Relaxed structures: Pm-3m ZrRu(110) on F-43m ZnS(110)

4 cells of ZrRu(110) on 3 of ZnS(110), with [001] along [1-1-2]; the film is strained by +1.1% and +1.1% in the plane and −0.9% along its normal. The learned potential PET-MAD placed the film on the substrate, for up to three pairs of terminations. DFT then relaxed up to 6 Å on each side of the interface, with the rest of the substrate held and the rest of the film rigid, and the same atoms of each slab alone.

The interface (20 Ru, 30 S, 30 Zn and 20 Zr atoms), relaxed in r2SCAN+rVV10:
100
Lattice="3.7975 5.3705 0 -7.595 5.3705 0 0 0 43.2" pbc="T T F"
S -3.799 4.121 7.325
S -0.002 4.121 7.325
S -3.799 9.491 7.325
Zn -1.902 3.067 7.89
Zn 1.896 3.067 7.89
Zn -1.902 8.438 7.89
Zn -3.796 5.366 9.265
Zn 0.002 5.366 9.265
Zn -3.796 10.737 9.265
S -1.898 1.343 9.367
S -5.695 6.714 9.367
S -1.898 6.714 9.367
S -3.796 4.047 11.224
S 0.001 4.047 11.224
S -3.796 9.418 11.224
Zn -1.898 2.696 11.273
Zn 1.9 2.696 11.273
Zn -1.898 8.066 11.273
Zn 0 0 13.143
S -1.899 1.343 13.143
Zn -3.798 5.37 13.143
Zn 0 5.37 13.143
S -5.696 6.713 13.143
S -1.899 6.713 13.143
Zn -1.899 2.685 15.042
Zn 1.899 2.685 15.042
S -3.797 4.028 15.042
S 0 4.028 15.042
Zn -1.899 8.056 15.042
S -3.798 9.398 15.042
Zn 0 0 16.941
S -1.899 1.343 16.941
Zn -3.798 5.37 16.941
Zn 0 5.37 16.941
S -5.696 6.713 16.941
S -1.899 6.713 16.941
Zn -1.899 2.685 18.84
Zn 1.899 2.685 18.84
S -3.797 4.028 18.84
S 0 4.028 18.84
Zn -1.899 8.056 18.84
S -3.798 9.398 18.84
Zn -0.053 0.056 20.684
Zn -3.773 5.423 20.682
S -5.721 6.677 20.715
S -1.846 6.707 20.736
S -1.925 1.382 20.803
Zn 0.028 5.343 20.766
S -3.855 9.251 22.397
Zn -1.82 8.136 22.548
S -3.736 4.123 22.57
S 0.007 4.001 22.677
Zn -5.771 7.922 22.667
Zn -1.908 2.654 22.788
Zn -3.824 5.279 24.548
Zn -3.732 9.36 24.617
S -5.836 6.73 24.713
S -1.804 7.494 24.809
Zn 0.006 4.559 24.903
S -1.895 1.836 24.998
Zr -3.788 3.091 26.549
Zr -0.025 0.578 26.588
Zr 1.933 3.169 26.712
Ru -1.008 3.184 26.81
Ru -4.682 5.824 26.819
Zr -1.934 5.801 26.75
Ru 1.026 5.836 26.813
Ru -2.918 8.561 26.803
Zr -5.702 4.503 28.948
Zr -1.905 1.83 29.046
Ru 0.941 1.823 28.956
Ru -2.865 4.488 28.992
Zr 0.008 4.51 29.049
Ru 2.856 4.522 28.986
Zr -3.805 7.19 29.018
Ru -0.947 7.197 28.953
Zr -0.004 0.48 31.269
Zr -3.801 3.166 31.269
Ru -0.953 3.166 31.269
Zr 1.895 3.166 31.269
Ru -4.751 5.851 31.269
Zr -1.903 5.851 31.269
Ru 0.945 5.851 31.269
Ru -2.852 8.536 31.269
Zr -1.898 1.828 33.586
Ru 0.946 1.821 33.57
Zr -5.696 4.513 33.586
Ru -2.851 4.506 33.57
Zr 0.001 4.513 33.586
Ru 2.845 4.506 33.57
Zr -3.797 7.198 33.586
Ru -0.952 7.191 33.57
Ru -0.947 3.165 35.636
Ru -4.745 5.85 35.636
Ru 0.952 5.85 35.636
Ru -2.846 8.536 35.636
Zr 0 0.488 35.87
Zr -3.798 3.174 35.87
Zr 1.898 3.174 35.87
Zr -1.899 5.859 35.87

The strained slab of Pm-3m ZrRu(110) alone (20 Ru and 20 Zr atoms), relaxed in r2SCAN+rVV10:
40
Lattice="3.7975 5.3705 0 -7.595 5.3705 0 0 0 22.4" pbc="T T F"
Zr -0.01 0.483 6.63
Zr -3.81 3.169 6.631
Zr 1.887 3.168 6.63
Zr -1.91 5.854 6.631
Ru -0.929 3.144 6.832
Ru -4.729 5.832 6.832
Ru 0.969 5.83 6.832
Ru -2.827 8.515 6.832
Zr -1.906 1.82 8.912
Ru 0.945 1.818 8.93
Zr -5.703 4.507 8.913
Ru -2.853 4.503 8.929
Zr -0.007 4.505 8.913
Ru 2.844 4.503 8.93
Zr -3.804 7.192 8.913
Ru -0.954 7.188 8.93
Zr -0.006 0.476 11.203
Zr -3.804 3.162 11.203
Ru -0.955 3.162 11.203
Zr 1.893 3.162 11.203
Ru -4.753 5.847 11.203
Zr -1.905 5.847 11.203
Ru 0.943 5.847 11.203
Ru -2.854 8.532 11.203
Zr -1.9 1.824 13.519
Ru 0.944 1.817 13.504
Zr -5.698 4.509 13.519
Ru -2.853 4.502 13.504
Zr -0.001 4.509 13.519
Ru 2.843 4.502 13.504
Zr -3.799 7.194 13.519
Ru -0.955 7.187 13.504
Ru -0.949 3.161 15.569
Ru -4.747 5.846 15.569
Ru 0.95 5.846 15.569
Ru -2.848 8.531 15.569
Zr -0.002 0.484 15.803
Zr -3.8 3.169 15.803
Zr 1.896 3.169 15.803
Zr -1.901 5.855 15.803
